Relaxed structures: F-43m GaAs(100) on I4/mmm Ba2SnO4(001)

2 cells of GaAs(100) on 2 of Ba2SnO4(001), with [001] along [1-10]; the film is strained by +3.7% and +3.7% in the plane and −3.4% along its normal. The learned potential PET-MAD placed the film on the substrate, for up to three pairs of terminations. DFT then relaxed up to 6 Å on each side of the interface, with the rest of the substrate held and the rest of the film rigid, and the same atoms of each slab alone.

The interface (16 As, 12 Ba, 16 Ga, 24 O and 6 Sn atoms), relaxed in r2SCAN+rVV10:
74
Lattice="4.1438 4.1438 0 -4.1438 4.1438 0 0 0 53.76" pbc="T T F"
O -0.004 0.003 7.089
O -0.004 4.147 7.089
Ba -2.071 2.072 7.186
Ba 2.072 2.072 7.186
O -0.002 2.074 9.131
O -2.075 4.144 9.13
Sn -0.004 4.145 9.128
O 2.069 4.144 9.13
Sn 4.14 4.145 9.128
O -0.002 6.217 9.131
Ba 2.067 2.071 11.073
Ba 2.067 6.215 11.073
O -0.001 0.005 11.197
O -0.001 4.149 11.197
O -2.072 2.072 13.693
O 2.072 2.072 13.693
Ba 0 0 13.818
Ba 0 4.144 13.818
Sn -2.072 2.072 15.764
O 0 2.072 15.764
Sn 2.072 2.072 15.764
O -2.072 4.144 15.764
O 2.072 4.144 15.764
O 0 6.216 15.764
Ba 0 0 17.71
Ba 0 4.144 17.71
O -2.072 2.072 17.835
O 2.072 2.072 17.835
O -4.141 4.143 20.3
O 0.002 4.145 20.367
Ba -2.07 2.072 20.468
Ba -2.07 6.216 20.468
O 0.002 2.039 22.406
Sn -4.142 4.144 22.362
O -2.105 4.145 22.436
Sn 0.002 4.144 22.415
O 2.11 4.144 22.434
O 0.003 6.249 22.409
Ba -2.069 2.073 24.423
Ba 2.073 2.074 24.423
O 0.003 4.142 24.376
O 0.002 0.001 24.597
Ga -4.14 4.145 26.507
As 0.004 2.255 27.282
As 0.004 6.034 27.281
Ga -2.068 2.072 28.72
Ga -2.067 6.216 28.72
As -2.062 4.144 30.085
As 2.071 4.144 30.084
Ga -4.139 4.144 31.44
Ga 0.005 4.144 31.446
As 0.005 2.072 32.807
As 0.005 6.216 32.807
Ga -2.067 2.072 34.171
Ga -2.067 6.216 34.171
As -2.067 4.144 35.535
As 2.076 4.144 35.535
Ga -4.139 4.144 36.899
Ga 0.005 4.144 36.899
As 0.005 2.072 38.263
As 0.005 6.216 38.263
Ga -2.067 2.072 39.626
Ga -2.067 6.216 39.626
As -2.067 4.144 40.99
As 2.076 4.144 40.99
Ga -4.139 4.144 42.354
Ga 0.005 4.144 42.354
As 0.002 2.068 43.708
As 0.003 6.223 43.71
Ga -2.07 2.076 45.108
Ga 2.073 2.073 45.107
As -2.295 4.148 46.567
Ga 0.005 4.145 46.646
As 2.305 4.148 46.569

The strained slab of F-43m GaAs(100) alone (16 As and 16 Ga atoms), relaxed in r2SCAN+rVV10:
32
Lattice="4.1438 4.1438 0 -4.1438 4.1438 0 0 0 33.6" pbc="T T F"
Ga -4.135 4.146 7.011
As 0.009 2.298 7.116
As 0.009 5.995 7.117
Ga -2.062 2.074 8.593
Ga -2.063 6.218 8.592
As -2.056 4.146 9.984
As 2.073 4.146 9.984
Ga -4.136 4.146 11.341
Ga 0.009 4.147 11.349
As 0.007 2.075 12.709
As 0.007 6.218 12.709
Ga -2.065 2.075 14.073
Ga -2.065 6.218 14.073
As -2.065 4.146 15.437
As 2.079 4.146 15.437
Ga -4.137 4.146 16.801
Ga 0.007 4.146 16.801
As 0.007 2.075 18.164
As 0.007 6.218 18.164
Ga -2.065 2.075 19.528
Ga -2.065 6.218 19.528
As -2.065 4.146 20.892
As 2.079 4.146 20.892
Ga -4.137 4.146 22.256
Ga 0.007 4.146 22.256
As 0.004 2.07 23.61
As 0.006 6.225 23.612
Ga -2.067 2.078 25.01
Ga 2.075 2.075 25.009
As -2.293 4.15 26.468
Ga 0.008 4.147 26.547
As 2.307 4.15 26.471

The interface (16 As, 12 Ba, 16 Ga, 24 O and 6 Sn atoms), relaxed in r2SCAN+rVV10:
74
Lattice="4.1438 4.1438 0 -4.1438 4.1438 0 0 0 56" pbc="T T F"
O -0.004 0.003 7.34
O -0.004 4.147 7.34
Ba -2.071 2.072 7.438
Ba 2.072 2.072 7.438
O -0.002 2.074 9.382
O -2.075 4.144 9.382
Sn -0.004 4.145 9.379
O 2.069 4.144 9.382
Sn 4.14 4.145 9.379
O -0.002 6.217 9.382
Ba 2.067 2.071 11.324
Ba 2.067 6.215 11.324
O -0.001 0.005 11.448
O -0.001 4.149 11.448
O -2.072 2.072 13.945
O 2.072 2.072 13.945
Ba 0 0 14.069
Ba 0 4.144 14.069
Sn -2.072 2.072 16.016
O 0 2.072 16.016
Sn 2.072 2.072 16.016
O -2.072 4.144 16.016
O 2.072 4.144 16.016
O 0 6.216 16.016
Ba 0 0 17.962
Ba 0 4.144 17.962
O -2.072 2.072 18.087
O 2.072 2.072 18.087
O -0.035 8.209 20.548
O 0.03 4.221 20.634
Ba -2.059 6.224 20.727
Ba 2.058 6.211 20.727
Sn 0.003 0.003 22.6
O 0.001 2.043 22.56
O -2.105 4.158 22.627
Sn -0.005 4.145 22.687
O 2.104 4.141 22.727
O 0.008 6.256 22.801
Ba -2.009 2.066 24.704
Ba 2.037 2.07 24.719
O -0.073 4.015 24.657
O 0.055 0.295 24.804
As 0.05 7.858 26.567
Ga 1.855 4.334 27.607
Ga -2.235 4.362 28.039
As -1.89 2.217 29.16
As 2.278 2.335 29.167
Ga 0.178 2.267 30.56
Ga 0.196 6.381 30.575
As 0.179 0.185 31.918
As 0.189 4.321 31.949
Ga -1.888 4.33 33.301
Ga 2.256 4.33 33.301
As -1.888 2.258 34.664
As 2.256 2.258 34.664
Ga 0.184 2.258 36.028
Ga 0.184 6.402 36.028
As 0.184 0.186 37.392
As 0.184 4.33 37.392
Ga -1.888 4.33 38.756
Ga 2.256 4.33 38.756
As -1.888 2.258 40.12
As 2.256 2.258 40.12
Ga 0.184 2.258 41.483
Ga 0.184 6.402 41.483
As 0.184 0.186 42.847
As 0.184 4.33 42.847
Ga -1.912 4.334 44.217
Ga 2.279 4.335 44.213
As -1.889 2.261 45.601
As 2.254 2.264 45.601
Ga 0.183 2.802 46.859
Ga 0.183 5.866 46.855
As 0.148 4.338 48.618

The strained slab of F-43m GaAs(100) alone (16 As and 16 Ga atoms), relaxed in r2SCAN+rVV10:
32
Lattice="4.1438 4.1438 0 -4.1438 4.1438 0 0 0 35.84" pbc="T T F"
As 0.142 0.15 6.695
Ga -2.49 4.341 8.453
Ga 2.773 4.341 8.452
As -1.927 2.268 9.714
As 2.209 2.269 9.713
Ga 0.141 2.287 11.104
Ga 0.141 6.388 11.098
As 0.141 0.193 12.461
As 0.141 4.339 12.48
Ga -1.931 4.339 13.831
Ga 2.213 4.339 13.831
As -1.931 2.267 15.195
As 2.213 2.267 15.195
Ga 0.141 2.267 16.559
Ga 0.141 6.411 16.559
As 0.141 0.195 17.922
As 0.141 4.339 17.922
Ga -1.931 4.339 19.286
Ga 2.213 4.339 19.286
As -1.931 2.267 20.65
As 2.213 2.267 20.65
Ga 0.141 2.267 22.014
Ga 0.141 6.411 22.014
As 0.141 0.195 23.378
As 0.141 4.339 23.378
Ga -1.955 4.343 24.747
Ga 2.236 4.343 24.743
As -1.931 2.269 26.131
As 2.211 2.273 26.131
Ga 0.14 2.811 27.389
Ga 0.141 5.875 27.385
As 0.106 4.346 29.148
